Relaxed crystal structures

CoRh2Zn (Fm-3m), relaxed in r2SCAN:
{"group": "Fm-3m", "cell": {"a": 5.952}, "sites": [["Rh", "8c", 0.25, 0.25, 0.25], ["Co", "4a", 0, 0, 0], ["Zn", "4b", 0.5, 0.5, 0.5]]}

CoRh2Zn (Fm-3m), relaxed in OFR2:
{"group": "Fm-3m", "cell": {"a": 5.922}, "sites": [["Rh", "8c", 0.25, 0.25, 0.25], ["Co", "4a", 0, 0, 0], ["Zn", "4b", 0.5, 0.5, 0.5]]}

Rh2CoGa (Fm-3m), relaxed in r2SCAN:
{"group": "Fm-3m", "cell": {"a": 5.94}, "sites": [["Rh", "8c", 0.25, 0.25, 0.25], ["Co", "4a", 0, 0, 0], ["Ga", "4b", 0.5, 0.5, 0.5]]}

CoIr2Zn (Fm-3m), relaxed in r2SCAN:
{"group": "Fm-3m", "cell": {"a": 5.983}, "sites": [["Ir", "8c", 0.25, 0.25, 0.25], ["Co", "4a", 0, 0, 0], ["Zn", "4b", 0.5, 0.5, 0.5]]}

CoRh2Cd (Fm-3m), relaxed in r2SCAN:
{"group": "Fm-3m", "cell": {"a": 6.174}, "sites": [["Rh", "8c", 0.25, 0.25, 0.25], ["Co", "4a", 0, 0, 0], ["Cd", "4b", 0.5, 0.5, 0.5]]}

Rh2CoSb (I4/mmm), relaxed in r2SCAN:
{"group": "I4/mmm", "cell": {"a": 4.518, "c": 5.777}, "sites": [["Rh", "4d", 0, 0.5, 0.25], ["Co", "2a", 0, 0, 0], ["Sb", "2b", 0, 0, 0.5]]}

MnCoPd2 (Fm-3m), relaxed in r2SCAN:
{"group": "Fm-3m", "cell": {"a": 6.117}, "sites": [["Pd", "8c", 0.25, 0.25, 0.25], ["Co", "4a", 0, 0, 0], ["Mn", "4b", 0.5, 0.5, 0.5]]}

Rh2CoSi (Fm-3m), relaxed in r2SCAN:
{"group": "Fm-3m", "cell": {"a": 5.863}, "sites": [["Rh", "8c", 0.25, 0.25, 0.25], ["Co", "4a", 0, 0, 0], ["Si", "4b", 0.5, 0.5, 0.5]]}

CoRh2Zn (P4/mmm), relaxed in r2SCAN:
{"group": "P4/mmm", "cell": {"a": 2.985, "c": 5.922}, "sites": [["Co", "1a", 0, 0, 0], ["Zn", "1b", 0, 0, 0.5], ["Rh", "2h", 0.5, 0.5, 0.2434]]}

CoRh2Zn (P4/mmm), relaxed in r2SCAN:
{"group": "P4/mmm", "cell": {"a": 2.971, "c": 11.948}, "sites": [["Rh", "1c", 0.5, 0.5, 0], ["Co", "2g", 0, 0, 0.1265], ["Rh", "2h", 0.5, 0.5, 0.2448], ["Zn", "2g", 0, 0, 0.3756], ["Rh", "1d", 0.5, 0.5, 0.5]]}
